Relaxed point defects in BaHfS3 (Pnma)

Each is one defect in a periodic cell, named by the atoms that it adds and removes. Nearby atoms may have rearranged, and its site needn't be the most stable one. Unless it was free, the lattice is the bulk crystal's, which may come from another functional.

S in place of one Ba atom (Ba11Hf12S37, charge -4), loosely relaxed in r2SCAN:
60
Lattice="8.7864 3.8643 0 0 11.593 0 0 -3.8643 14.4176" pbc="T T T"
S 5.956 8.69 0.101
S 5.972 12.564 0.074
S 3.084 2.531 0.228
Hf 1.936 4.808 0.178
S 6.035 4.844 0.174
S 3.033 7.103 0.208
Hf 1.45 0.918 0.918
Hf 1.403 8.716 0.903
S 0.007 2.988 1.352
S 8.698 10.588 1.384
S 8.543 14.484 1.564
Ba 4.931 10.621 2.441
Ba 5.027 2.883 2.548
Ba 4.975 6.788 2.541
S 2.603 4.83 2.783
S 2.443 8.761 3.148
S 2.453 0.878 3.169
S 6.899 4.878 4.219
S 6.867 8.712 4.188
S 6.852 12.494 4.207
Ba 0.669 2.965 4.512
Ba 0.652 6.702 4.524
Ba 0.496 -0.987 4.704
S 4.213 2.917 5.681
S 4.215 6.76 5.724
S 4.207 10.607 5.69
Hf 5.769 0.943 6.382
Hf 5.804 4.837 6.374
Hf 5.812 8.701 6.368
S 1.475 0.984 7.018
S 1.503 4.867 7.051
S 1.495 8.641 7.065
S 7.21 2.881 7.273
S 7.234 6.778 7.27
S 7.232 10.62 7.27
Hf 2.891 2.878 7.994
Hf 2.912 6.765 8.042
Hf 2.895 10.653 7.997
S 4.492 0.964 8.634
S 4.529 4.799 8.65
S 4.517 8.723 8.648
Ba 8.117 4.845 9.74
Ba 8.217 12.531 9.734
Ba 8.169 8.701 9.773
S 1.747 -0.949 10.044
S 1.75 2.896 10.047
S 1.961 6.743 10.234
S 6.447 2.835 11.384
S 6.216 6.791 11.424
S 6.433 10.662 11.405
Ba 3.801 4.363 11.931
Ba 3.78 9.129 11.93
S 3.245 0.942 12.596
S 0.075 0.992 12.842
S 0.256 -2.92 12.972
S 0.219 4.841 12.964
Hf 7.4 2.882 13.613
Hf 7.377 6.752 13.586
Hf 7.381 10.671 13.607
S 2.855 6.753 14.375

S in place of one Ba atom (Ba11Hf12S37, charge +1, atomic moments summing to 0.7 μB), loosely relaxed in r2SCAN:
60
Lattice="8.7864 3.8643 0 0 11.593 0 0 -3.8643 14.4176" pbc="T T T"
S 5.861 8.658 0.044
S 5.884 12.585 0.043
S 5.907 4.826 0.138
Hf 1.46 4.86 0.771
Hf 1.418 8.63 0.84
Hf 1.511 0.974 0.865
S 8.558 10.614 1.44
S 8.599 6.768 1.568
S 8.599 14.484 1.57
Ba 4.941 10.616 2.496
Ba 4.875 2.896 2.558
Ba 4.875 6.765 2.555
S 2.407 4.835 3.007
S 2.422 8.703 3.029
S 2.452 0.938 3.08
S 6.845 12.559 4.142
S 6.835 4.828 4.186
S 6.83 8.689 4.178
Ba 0.549 -0.972 4.73
Ba 0.545 2.901 4.72
Ba 0.533 6.752 4.661
S 4.193 2.901 5.742
S 4.198 6.756 5.735
S 4.199 10.628 5.721
Hf 5.826 0.956 6.318
Hf 5.802 4.824 6.36
Hf 5.795 8.692 6.356
S 1.524 0.971 7.124
S 1.514 4.871 7.132
S 1.56 8.66 7.099
S 7.244 10.63 7.248
S 7.241 2.885 7.26
S 7.241 6.766 7.263
Hf 2.931 10.603 8.042
Hf 2.892 2.943 8.054
Hf 3.001 6.753 8.054
S 4.524 0.977 8.595
S 4.57 4.804 8.703
S 4.576 8.713 8.698
Ba 8.407 12.56 9.568
Ba 8.237 4.838 9.657
Ba 8.238 8.694 9.663
S 1.892 -0.902 10.189
S 1.845 2.862 10.196
S 1.942 6.753 10.237
S 5.161 0.971 11.317
S 6.292 2.682 11.426
S 6.243 6.766 11.372
S 6.284 10.844 11.424
Ba 3.704 4.694 11.897
Ba 3.705 8.841 11.912
S 0.075 0.895 12.928
S 0.096 4.881 12.932
S 0.152 -2.9 13.007
Hf 7.291 6.744 13.546
Hf 7.417 2.872 13.867
Hf 7.414 10.656 13.864
S 2.839 -0.975 14.4
S 2.825 2.901 14.354
S 2.829 6.756 14.354

S in place of one Ba atom (Ba11Hf12S37, charge +3, atomic moments summing to 0.7 μB), loosely relaxed in r2SCAN:
60
Lattice="8.7864 3.8643 0 0 11.593 0 0 -3.8643 14.4176" pbc="T T T"
S 5.848 8.653 0.03
S 5.894 12.611 0.012
S 5.904 4.811 0.099
Hf 1.435 4.862 0.793
Hf 1.495 0.981 0.871
Hf 1.405 8.624 0.86
S 8.528 10.618 1.448
S 8.593 14.49 1.541
S 8.574 6.764 1.569
Ba 4.88 2.897 2.512
Ba 4.849 6.762 2.545
Ba 4.941 10.62 2.454
S 2.398 4.825 3.02
S 2.423 8.701 3.039
S 2.454 0.951 3.069
S 6.882 12.547 4.101
S 6.803 4.841 4.172
S 6.809 8.694 4.187
Ba 0.54 -0.97 4.67
Ba 0.522 2.911 4.691
Ba 0.57 6.74 4.696
S 4.203 2.878 5.708
S 4.227 10.646 5.686
S 4.155 6.765 5.797
Hf 5.926 0.956 6.283
Hf 5.786 4.836 6.319
Hf 5.814 8.684 6.351
S 1.541 0.96 7.039
S 7.277 2.909 7.219
S 1.579 8.741 7.223
S 1.523 4.767 7.311
S 7.214 6.765 7.278
S 7.296 10.625 7.265
Hf 3.001 2.82 7.896
Hf 3.051 10.689 7.871
Hf 3.002 6.753 8.141
S 4.683 0.97 8.546
S 4.542 4.736 8.748
S 4.55 8.781 8.745
Ba 8.398 12.644 9.615
Ba 7.847 4.845 9.662
Ba 8.138 8.676 9.699
S 2.06 -0.116 10.198
S 2.053 1.989 10.226
S 1.896 6.772 10.294
S 5.138 0.939 11.342
S 6.15 6.799 11.406
S 6.301 10.846 11.394
S 6.234 2.662 11.451
Ba 3.669 4.667 11.976
Ba 3.706 8.894 11.987
S 0.045 0.897 12.922
S 0.116 4.849 12.9
S 0.169 -2.867 12.964
Hf 7.295 6.739 13.56
Hf 7.436 10.667 13.833
Hf 7.41 2.866 13.871
S 2.816 6.758 14.35
S 2.819 -0.956 14.411
S 2.811 2.891 14.371

S in place of one Ba atom (Ba11Hf12S37, charge -1, atomic moments summing to 0.7 μB), loosely relaxed in r2SCAN:
60
Lattice="8.7864 3.8643 0 0 11.593 0 0 -3.8643 14.4176" pbc="T T T"
S 2.901 6.938 0.015
S 5.899 8.708 0.045
S 5.876 12.565 0.031
S 5.885 4.823 0.051
S 2.981 2.699 0.331
Hf 1.589 4.88 0.658
Hf 1.197 0.754 0.861
Hf 1.406 8.654 0.861
S 8.622 6.772 1.403
S 8.611 10.583 1.44
S 8.448 14.438 1.528
Ba 4.975 6.798 2.511
Ba 4.921 10.637 2.479
Ba 5.13 2.922 2.632
S 2.464 1.012 2.932
S 2.52 4.87 2.939
S 2.436 8.727 3.06
S 6.918 4.882 4.209
S 6.859 8.715 4.16
S 6.883 12.524 4.199
Ba 0.611 2.947 4.634
Ba 0.577 -0.957 4.732
Ba 0.586 6.746 4.66
S 4.222 2.924 5.7
S 4.219 6.764 5.713
S 4.197 10.634 5.691
Hf 5.816 8.708 6.348
Hf 5.79 0.962 6.386
Hf 5.825 4.847 6.384
S 1.52 0.992 7.081
S 1.539 4.849 7.112
S 1.532 8.678 7.105
S 7.249 10.624 7.245
S 7.248 2.899 7.251
S 7.256 6.789 7.253
Hf 2.956 6.774 8.03
Hf 2.952 10.664 8.042
Hf 2.952 2.884 8.055
S 4.562 0.967 8.653
S 4.578 4.825 8.663
S 4.564 8.719 8.65
Ba 8.206 4.839 9.705
Ba 8.247 8.695 9.713
Ba 8.231 12.553 9.687
S 1.843 -0.946 10.142
S 1.876 2.862 10.175
S 1.967 6.748 10.232
S 6.364 10.646 11.329
S 6.394 2.86 11.364
S 6.272 6.774 11.381
Ba 3.851 4.633 11.85
Ba 3.805 8.841 11.826
S 0.141 0.992 12.911
S 0.159 4.827 12.95
S 0.195 -2.909 12.953
S 3.237 0.156 13.215
Hf 7.342 2.932 13.545
Hf 7.293 10.59 13.486
Hf 7.333 6.767 13.552
S 2.768 6.742 14.354

S in place of one Ba atom (Ba11Hf12S37, charge -3, atomic moments summing to 0.6 μB), loosely relaxed in r2SCAN:
60
Lattice="8.7864 3.8643 0 0 11.593 0 0 -3.8643 14.4176" pbc="T T T"
S 2.94 6.978 0.008
S 6.019 4.865 0.148
S 5.919 8.714 0.082
S 5.951 12.593 0.074
S 3.103 2.563 0.267
Hf 1.74 4.767 0.409
Hf 1.43 0.896 0.894
Hf 1.414 8.685 0.854
S 8.749 6.843 1.365
S 8.67 10.588 1.403
S 8.563 14.476 1.527
Ba 4.954 6.787 2.474
Ba 4.935 10.647 2.455
Ba 5.071 2.901 2.584
S 2.567 4.836 2.838
S 2.455 0.909 3.136
S 2.47 8.722 3.068
S 6.911 4.889 4.206
S 6.86 8.709 4.157
S 6.876 12.51 4.199
Ba 0.648 2.957 4.566
Ba 0.629 6.719 4.567
Ba 0.543 -0.984 4.693
S 4.227 2.928 5.698
S 4.225 6.763 5.707
S 4.214 10.624 5.679
Hf 5.823 8.707 6.346
Hf 5.788 0.957 6.377
Hf 5.826 4.847 6.372
S 1.504 1.007 7.046
S 1.527 4.853 7.085
S 1.519 8.656 7.06
S 7.25 10.624 7.249
S 7.238 2.896 7.263
S 7.256 6.792 7.26
Hf 2.934 2.884 8.039
Hf 2.937 6.778 8.023
Hf 2.924 10.661 8.001
S 4.537 0.961 8.64
S 4.54 8.728 8.637
S 4.561 4.827 8.654
Ba 8.168 4.861 9.735
Ba 8.192 12.547 9.72
Ba 8.223 8.712 9.76
S 1.762 -0.96 10.042
S 1.858 2.886 10.149
S 1.963 6.773 10.219
S 6.393 2.869 11.375
S 6.238 6.823 11.404
S 6.412 10.66 11.386
Ba 3.858 4.641 11.887
Ba 3.776 9.003 11.893
S 3.116 0.364 12.856
S 0.06 1.043 12.868
S 0.248 -2.881 12.966
S 0.19 4.857 12.951
Hf 7.365 2.912 13.575
Hf 7.347 6.797 13.584
Hf 7.357 10.686 13.574
S 2.852 6.749 14.347

S in place of one Hf atom (Ba12Hf11S37, charge -2), loosely relaxed in r2SCAN:
60
Lattice="8.7864 3.8643 0 0 11.593 0 0 -3.8643 14.4176" pbc="T T T"
S 5.839 12.504 0.009
S 6.022 4.898 0.057
S 2.872 10.49 0.176
Hf 1.47 4.802 0.769
Hf 1.231 8.588 0.958
S 2.108 12.248 0.987
S 8.597 6.931 1.45
S 8.479 10.569 1.495
S 8.366 14.209 1.541
Ba 4.986 2.881 2.367
Ba 4.946 6.775 2.421
Ba 5.123 10.557 2.497
S 2.655 0.82 2.995
S 2.502 4.838 3.018
S 2.427 8.66 3.088
S 6.828 4.831 4.156
S 6.861 8.649 4.239
S 6.84 12.528 4.222
Ba 0.585 2.861 4.521
Ba 0.504 -0.991 4.618
Ba 0.559 6.73 4.681
S 4.186 2.886 5.692
S 4.187 6.761 5.73
S 4.195 10.616 5.72
Hf 5.799 4.826 6.345
Hf 5.795 0.957 6.386
Hf 5.785 8.682 6.404
S 1.504 0.961 7.086
S 1.494 4.833 7.117
S 1.489 8.694 7.141
S 7.229 2.898 7.267
S 7.239 6.748 7.265
S 7.224 10.62 7.297
Hf 2.921 2.905 7.998
Hf 2.938 6.774 8.045
Hf 2.933 10.623 8.032
S 4.538 0.973 8.666
S 4.543 4.821 8.656
S 4.532 8.698 8.7
Ba 8.2 4.862 9.744
Ba 8.167 0.967 9.812
Ba 8.162 8.719 9.777
S 1.908 -0.927 10.207
S 1.905 2.932 10.185
S 1.916 6.767 10.232
S 6.369 2.97 11.399
S 6.235 6.808 11.358
S 6.267 10.599 11.457
Ba 3.928 1.096 11.867
Ba 3.836 4.862 11.908
Ba 3.617 8.769 12.175
S 0.219 -2.936 12.883
S 0.183 1.049 12.887
S 0.177 4.818 12.941
Hf 7.544 2.864 13.621
Hf 7.284 6.766 13.554
Hf 7.468 10.677 13.637
S 3.057 -0.498 14.206
S 2.809 3.033 14.369
S 5.895 4.831 14.409

S in place of one Hf atom (Ba12Hf11S37, charge -1, atomic moments summing to 0.7 μB), loosely relaxed in r2SCAN:
60
Lattice="8.7864 3.8643 0 0 11.593 0 0 -3.8643 14.4176" pbc="T T T"
S 5.987 4.879 0.049
S 5.881 8.729 0.007
S 5.881 12.529 0.02
S 2.881 10.643 0.165
Hf 1.448 4.742 0.798
Hf 1.269 8.572 0.922
S 1.837 0.652 1.017
S 8.571 6.906 1.471
S 8.531 10.579 1.5
S 8.423 14.247 1.523
Ba 5.036 2.921 2.409
Ba 4.942 6.781 2.442
Ba 5.134 10.57 2.519
S 2.579 0.865 2.921
S 2.494 4.821 3.019
S 2.444 8.693 3.053
S 6.847 4.843 4.172
S 6.875 8.667 4.229
S 6.859 12.541 4.22
Ba 0.561 2.889 4.593
Ba 0.51 -0.984 4.662
Ba 0.591 6.737 4.689
S 4.194 2.883 5.693
S 4.195 6.768 5.731
S 4.199 10.632 5.72
Hf 5.807 0.962 6.394
Hf 5.804 4.83 6.355
Hf 5.802 8.691 6.396
S 1.505 0.969 7.097
S 1.497 4.831 7.129
S 1.498 8.697 7.139
S 7.234 2.904 7.27
S 7.241 6.755 7.273
S 7.236 10.624 7.289
Hf 2.932 2.904 8.008
Hf 2.941 6.771 8.038
Hf 2.932 10.631 8.036
S 4.544 0.973 8.672
S 4.549 4.824 8.66
S 4.539 8.701 8.686
Ba 8.193 4.839 9.737
Ba 8.172 0.978 9.779
Ba 8.188 8.719 9.751
S 1.905 -0.933 10.213
S 1.906 2.916 10.193
S 1.918 6.768 10.228
S 6.332 2.948 11.415
S 6.267 6.797 11.366
S 6.28 10.607 11.423
Ba 3.872 1.036 11.9
Ba 3.818 4.848 11.894
Ba 3.712 8.753 12.023
S 0.198 -2.925 12.876
S 0.183 1.02 12.904
S 0.202 4.832 12.937
Hf 7.508 2.86 13.606
Hf 7.305 6.768 13.559
Hf 7.445 10.682 13.59
S 3.019 -0.7 14.28
S 2.826 2.973 14.359

Ba in place of one S atom (Ba13Hf12S35, charge +2), loosely relaxed in r2SCAN:
60
Lattice="8.7864 3.8643 0 0 11.593 0 0 -3.8643 14.4176" pbc="T T T"
S 5.668 12.709 0.142
S 5.757 4.697 0.183
Hf 1.431 0.893 0.806
Hf 1.395 8.742 0.808
Hf 1.609 4.843 1.178
S 8.637 6.835 1.449
S 8.609 10.528 1.399
S 8.581 14.485 1.515
Ba 5.005 6.822 2.523
Ba 4.863 10.611 2.529
Ba 4.97 2.866 2.59
S 2.438 1.004 2.994
S 2.432 8.63 2.987
S 2.579 4.853 3.269
S 6.84 4.844 4.147
S 6.843 8.736 4.18
S 6.846 12.504 4.154
Ba 0.568 -0.985 4.66
Ba 0.512 2.89 4.745
Ba 0.527 6.778 4.791
S 4.146 2.875 5.726
S 4.137 6.791 5.729
S 4.132 10.624 5.73
Hf 5.807 0.929 6.333
Hf 5.692 4.838 6.264
Hf 5.778 8.722 6.347
S 1.542 0.964 7.118
S 7.216 2.861 7.132
S 1.525 4.822 7.209
S 7.189 6.797 7.172
S 1.514 8.705 7.216
S 7.216 10.623 7.267
Hf 2.964 2.893 8.034
Hf 2.968 10.629 8.046
Hf 2.969 6.776 8.09
S 4.593 0.973 8.67
S 4.604 4.804 8.684
S 4.57 8.71 8.72
Ba 7.988 4.826 9.24
Ba 8.223 8.685 9.734
Ba 8.258 12.532 9.74
S 1.875 -0.843 10.277
S 1.912 2.832 10.274
S 1.955 6.725 10.281
S 6.364 10.561 11.403
S 6.644 3.01 11.503
S 6.549 6.654 11.49
Ba 4.235 1.007 11.78
Ba 3.773 8.721 11.892
Ba 3.924 4.826 11.954
Ba 0.55 1.051 12.373
S 0.195 -2.945 12.974
S 0.15 4.803 12.974
Hf 7.359 10.613 13.633
Hf 7.215 2.52 13.839
Hf 7.115 7.133 13.81
S 2.706 -0.794 14.22
S 2.767 2.772 14.262
S 2.878 6.723 14.322
S 6.174 4.806 14.399

Ba in place of one S atom (Ba13Hf12S35, charge +4), relaxed in r2SCAN:
60
Lattice="8.7864 3.8643 0 0 11.593 0 0 -3.8643 14.4176" pbc="T T T"
S 6.056 8.673 0.045
S 5.781 4.669 0.119
S 5.696 12.737 0.101
Hf 1.443 0.914 0.852
Hf 1.43 8.703 0.85
Hf 1.619 4.829 1.185
S 8.63 6.845 1.424
S 8.614 10.505 1.354
S 8.605 14.479 1.472
Ba 4.981 2.869 2.648
Ba 4.979 6.811 2.613
Ba 4.846 10.604 2.616
S 2.43 1.012 3.011
S 2.41 8.626 3.019
S 2.568 4.834 3.272
S 6.838 4.841 4.141
S 6.851 12.505 4.137
S 6.84 8.728 4.175
Ba 0.549 -0.98 4.695
Ba 0.496 2.886 4.772
Ba 0.513 6.77 4.821
S 4.151 2.877 5.73
S 4.137 6.787 5.741
S 4.128 10.627 5.741
Hf 5.817 0.928 6.324
Hf 5.704 4.837 6.271
Hf 5.778 8.725 6.346
S 1.556 0.968 7.129
S 7.219 2.859 7.128
S 1.535 4.82 7.205
S 7.185 6.799 7.169
S 1.528 8.708 7.216
S 7.214 10.624 7.268
Hf 2.972 2.897 8.026
Hf 2.97 10.63 8.047
Hf 2.966 6.774 8.096
S 4.606 0.976 8.656
S 4.611 4.809 8.686
S 4.576 8.706 8.718
Ba 8.008 4.821 9.201
Ba 8.234 8.673 9.668
Ba 8.267 12.557 9.678
S 1.879 -0.836 10.29
S 1.914 2.839 10.278
S 1.929 6.733 10.29
S 6.409 10.565 11.38
S 6.675 3.058 11.532
S 6.575 6.622 11.515
Ba 4.229 1.015 11.712
Ba 3.771 8.726 11.824
Ba 3.895 4.826 11.885
Ba 0.627 1.076 12.34
S 0.14 -2.884 12.999
S 0.099 4.751 13.007
Hf 7.427 10.607 13.553
Hf 7.043 7.069 13.826
Hf 7.152 2.585 13.856
S 2.722 -0.822 14.232
S 2.793 2.777 14.276
S 2.861 6.733 14.335

Ba in place of one S atom (Ba13Hf12S35, charge +3, atomic moments summing to 0.6 μB), loosely relaxed in r2SCAN:
60
Lattice="8.7864 3.8643 0 0 11.593 0 0 -3.8643 14.4176" pbc="T T T"
S 6.137 8.672 0.002
S 5.769 4.689 0.146
S 5.674 12.72 0.121
Hf 1.435 0.912 0.827
Hf 1.411 8.709 0.829
Hf 1.599 4.834 1.187
S 8.608 10.523 1.393
S 8.629 6.829 1.453
S 8.605 14.479 1.498
Ba 4.981 2.868 2.611
Ba 5.002 6.822 2.555
Ba 4.863 10.6 2.563
S 2.439 1.003 2.998
S 2.424 8.626 3.002
S 2.575 4.843 3.267
S 6.836 4.842 4.145
S 6.847 12.505 4.146
S 6.842 8.733 4.184
Ba 0.562 -0.985 4.68
Ba 0.505 2.885 4.759
Ba 0.52 6.778 4.808
S 4.149 2.875 5.723
S 4.139 6.79 5.73
S 4.131 10.629 5.732
Hf 5.813 0.929 6.329
Hf 5.692 4.837 6.265
Hf 5.774 8.727 6.348
S 1.545 0.969 7.125
S 7.218 2.862 7.13
S 1.526 4.821 7.207
S 7.183 6.797 7.17
S 1.519 8.708 7.221
S 7.214 10.624 7.268
Hf 2.969 2.898 8.026
Hf 2.968 10.633 8.045
Hf 2.967 6.776 8.089
S 4.596 0.976 8.661
S 4.607 4.808 8.684
S 4.566 8.71 8.719
Ba 7.995 4.819 9.233
Ba 8.227 8.68 9.709
Ba 8.263 12.544 9.721
S 1.883 -0.841 10.282
S 1.923 2.84 10.271
S 1.951 6.726 10.283
S 6.385 10.562 11.387
S 6.649 3.03 11.507
S 6.55 6.643 11.495
Ba 4.239 1.009 11.747
Ba 3.922 4.825 11.923
Ba 3.772 8.726 11.859
Ba 0.569 1.077 12.354
S 0.178 -2.915 12.986
S 0.131 4.77 12.991
Hf 7.379 10.609 13.6
Hf 7.195 2.551 13.837
Hf 7.08 7.107 13.814
S 2.709 -0.804 14.233
S 2.779 2.766 14.275
S 2.864 6.725 14.34

Ba in place of one Hf atom (Ba13Hf11S36, charge -2), relaxed in r2SCAN:
60
Lattice="8.7864 3.8643 0 0 11.593 0 0 -3.8643 14.4176" pbc="T T T"
S 5.796 12.505 -0.001
S 5.989 4.861 0.076
Hf 1.434 4.865 0.787
Hf 1.407 8.65 0.783
Ba 1.44 0.964 1.031
S 8.547 10.615 1.426
S 8.406 7.121 1.493
S 8.369 14.134 1.491
Ba 4.992 6.779 2.446
Ba 4.999 2.898 2.513
Ba 4.951 10.6 2.517
S 2.49 4.853 3.007
S 2.465 8.67 3.007
S 2.766 0.961 3.58
S 6.912 4.845 4.195
S 6.855 8.7 4.233
S 6.862 12.527 4.23
Ba 0.573 6.756 4.64
Ba 0.63 2.912 4.682
Ba 0.623 10.606 4.695
S 4.238 6.757 5.736
S 4.268 2.943 5.777
S 4.247 10.584 5.799
Hf 5.828 0.957 6.394
Hf 5.86 4.841 6.382
Hf 5.83 8.679 6.41
S 1.533 4.833 7.129
S 1.533 8.69 7.138
S 1.538 0.965 7.172
S 7.285 2.895 7.284
S 7.293 6.761 7.302
S 7.278 10.621 7.293
Hf 2.972 2.907 8.031
Hf 2.963 6.764 8.042
Hf 2.97 10.619 8.059
S 4.576 0.967 8.692
S 4.58 4.845 8.678
S 4.563 8.671 8.721
Ba 8.221 4.835 9.743
Ba 8.159 12.547 9.738
Ba 8.185 8.702 9.75
S 1.912 -0.968 10.227
S 1.907 2.908 10.198
S 1.9 6.749 10.201
S 6.267 6.771 11.338
S 6.312 2.927 11.357
S 6.226 10.582 11.391
Ba 3.853 1.018 11.884
Ba 3.836 4.792 11.857
Ba 3.724 8.683 11.974
S 0.07 -2.93 12.769
S 0.165 1.005 12.87
S 0.116 4.8 12.882
Hf 7.409 2.919 13.557
Hf 7.287 6.755 13.557
Hf 7.35 10.616 13.573
S 2.933 6.444 14.242
S 2.987 -0.658 14.256
S 2.855 2.901 14.308
S 5.873 4.83 14.381

Ba in place of one Hf atom (Ba13Hf11S36, charge -1, atomic moments summing to 0.7 μB), relaxed in r2SCAN:
60
Lattice="8.7864 3.8643 0 0 11.593 0 0 -3.8643 14.4176" pbc="T T T"
S 5.881 8.713 0.027
S 5.813 12.524 0.017
S 5.968 4.853 0.07
Hf 1.439 4.885 0.778
Hf 1.399 8.63 0.814
Ba 1.449 0.969 1.028
S 8.545 10.619 1.43
S 8.379 7.133 1.459
S 8.398 14.14 1.484
Ba 5.003 2.9 2.537
Ba 4.977 6.763 2.483
Ba 4.973 10.615 2.562
S 2.468 4.835 2.999
S 2.467 8.667 3.013
S 2.757 0.965 3.58
S 6.915 4.841 4.19
S 6.854 8.693 4.231
S 6.871 12.535 4.226
Ba 0.614 -0.99 4.72
Ba 0.612 2.911 4.714
Ba 0.57 6.752 4.663
S 4.233 6.755 5.733
S 4.262 2.936 5.769
S 4.244 10.586 5.792
Hf 5.831 0.956 6.392
Hf 5.856 4.839 6.377
Hf 5.827 8.677 6.411
S 1.535 4.834 7.135
S 1.536 8.687 7.144
S 1.544 0.962 7.168
S 7.278 2.894 7.279
S 7.287 6.759 7.295
S 7.275 10.618 7.286
Hf 2.975 2.904 8.029
Hf 2.967 6.764 8.04
Hf 2.973 10.617 8.058
S 4.581 0.965 8.688
S 4.583 4.841 8.673
S 4.567 8.672 8.722
Ba 8.226 4.837 9.721
Ba 8.191 8.696 9.731
Ba 8.17 12.549 9.719
S 1.911 -0.971 10.226
S 1.901 2.902 10.193
S 1.9 6.753 10.206
S 6.301 2.931 11.345
S 6.263 6.764 11.357
S 6.239 10.582 11.386
Ba 3.811 4.786 11.817
Ba 3.844 1.013 11.851
Ba 3.736 8.687 11.951
S 0.075 -2.925 12.779
S 0.135 1.002 12.875
S 0.132 4.815 12.886
Hf 7.387 2.892 13.524
Hf 7.311 6.79 13.545
Hf 7.337 10.611 13.567
S 2.974 -0.65 14.245
S 2.857 2.907 14.296
S 2.995 6.423 14.265

Hf in place of one S atom (Ba12Hf13S35, charge +2), loosely relaxed in r2SCAN:
60
Lattice="8.7864 3.8643 0 0 11.593 0 0 -3.8643 14.4176" pbc="T T T"
S 5.92 8.732 0.084
S 5.83 12.553 0.066
S 5.747 4.674 0.161
Hf 1.294 4.9 0.837
Hf 1.428 8.689 0.81
Hf 1.383 0.865 0.908
S 8.54 10.632 1.454
S 8.58 14.457 1.508
S 8.608 6.705 1.662
Ba 4.845 6.747 2.534
Ba 4.925 10.605 2.511
Ba 4.962 2.878 2.571
S 2.488 0.98 3.019
S 2.44 4.771 2.964
S 2.424 8.694 3.014
S 6.838 8.703 4.148
S 6.843 4.85 4.167
S 6.87 12.544 4.157
Ba 0.549 -0.955 4.694
Ba 0.576 2.913 4.744
Ba 0.58 6.749 4.691
S 4.187 2.924 5.738
S 4.165 6.796 5.74
S 4.184 10.674 5.708
Hf 5.845 1.012 6.329
Hf 5.766 4.862 6.304
Hf 5.834 8.719 6.322
S 1.585 0.994 7.15
S 7.252 2.929 7.213
S 1.548 4.864 7.204
S 7.234 6.834 7.191
S 1.561 8.747 7.172
S 7.256 10.645 7.218
Hf 3.054 10.659 7.929
Hf 2.988 2.95 8.085
Hf 2.98 6.795 8.078
S 4.629 0.999 8.686
S 4.622 4.858 8.71
S 4.594 8.753 8.687
Ba 8.16 4.989 9.418
Ba 8.215 12.556 9.574
Ba 8.252 8.738 9.745
S 1.917 -0.822 10.273
S 1.952 2.891 10.278
S 1.942 6.834 10.271
S 6.392 6.733 11.389
S 6.366 10.7 11.386
S 7.051 3.139 11.593
Ba 4.135 1.134 11.838
Ba 3.977 8.704 11.842
Ba 3.823 4.887 11.911
Hf 0.731 -0.687 12.421
S 0.133 -2.983 13.048
S 0.152 4.816 12.955
Hf 7.273 6.907 13.627
Hf 7.326 10.639 13.62
S 2.637 -0.905 14.056
Hf 7.2 2.773 14.083
S 2.78 2.869 14.288
S 2.839 6.765 14.338

Hf in place of one S atom (Ba12Hf13S35, charge +4), relaxed in r2SCAN:
60
Lattice="8.7864 3.8643 0 0 11.593 0 0 -3.8643 14.4176" pbc="T T T"
S 2.822 10.634 0.043
S 5.772 12.528 0.011
S 5.89 4.838 0.111
S 5.979 8.642 0.089
Hf 1.374 5.056 0.86
Hf 1.192 0.631 1.039
Hf 1.445 8.675 0.95
S 0.009 2.904 1.553
S 8.559 10.681 1.624
S 8.436 14.356 1.633
Ba 4.97 2.863 2.561
Ba 4.868 6.782 2.564
Ba 4.868 10.589 2.56
S 2.45 0.98 3.038
S 2.49 4.783 2.96
S 2.413 8.676 3.135
S 6.794 4.836 4.146
S 6.806 8.698 4.158
S 6.81 12.489 4.152
Ba 0.546 2.909 4.722
Ba 0.514 -1 4.762
Ba 0.561 6.714 4.793
S 4.095 2.877 5.751
S 4.078 6.756 5.773
S 4.085 10.603 5.755
Hf 5.653 4.833 6.235
Hf 5.784 0.88 6.31
Hf 5.766 8.718 6.311
S 1.596 0.973 7.097
S 7.157 2.801 7.1
S 7.148 6.816 7.12
S 1.528 8.674 7.242
S 1.514 4.78 7.304
S 7.199 10.592 7.25
Hf 2.981 2.869 8.033
Hf 2.983 10.6 8.042
Hf 2.97 6.76 8.139
S 4.595 0.951 8.686
S 4.602 4.769 8.761
S 4.559 8.697 8.77
Ba 8.017 4.802 8.979
Ba 8.269 12.502 9.657
Ba 8.228 8.659 9.757
S 1.74 -0.768 10.228
S 1.921 6.756 10.337
S 1.849 2.662 10.452
S 6.336 10.577 11.407
S 7.232 6.299 11.516
S 7.275 3.2 11.563
Ba 4.457 1.316 11.756
Hf 0.603 0.895 11.887
Ba 3.579 8.905 11.941
Ba 3.795 4.956 11.979
S 0.225 -3.05 13.128
S 0.183 4.859 13.067
S 2.249 -0.167 13.411
Hf 7.347 10.51 13.59
Hf 7.375 6.789 13.863
Hf 7.47 2.753 13.96
S 2.838 3.036 14.342
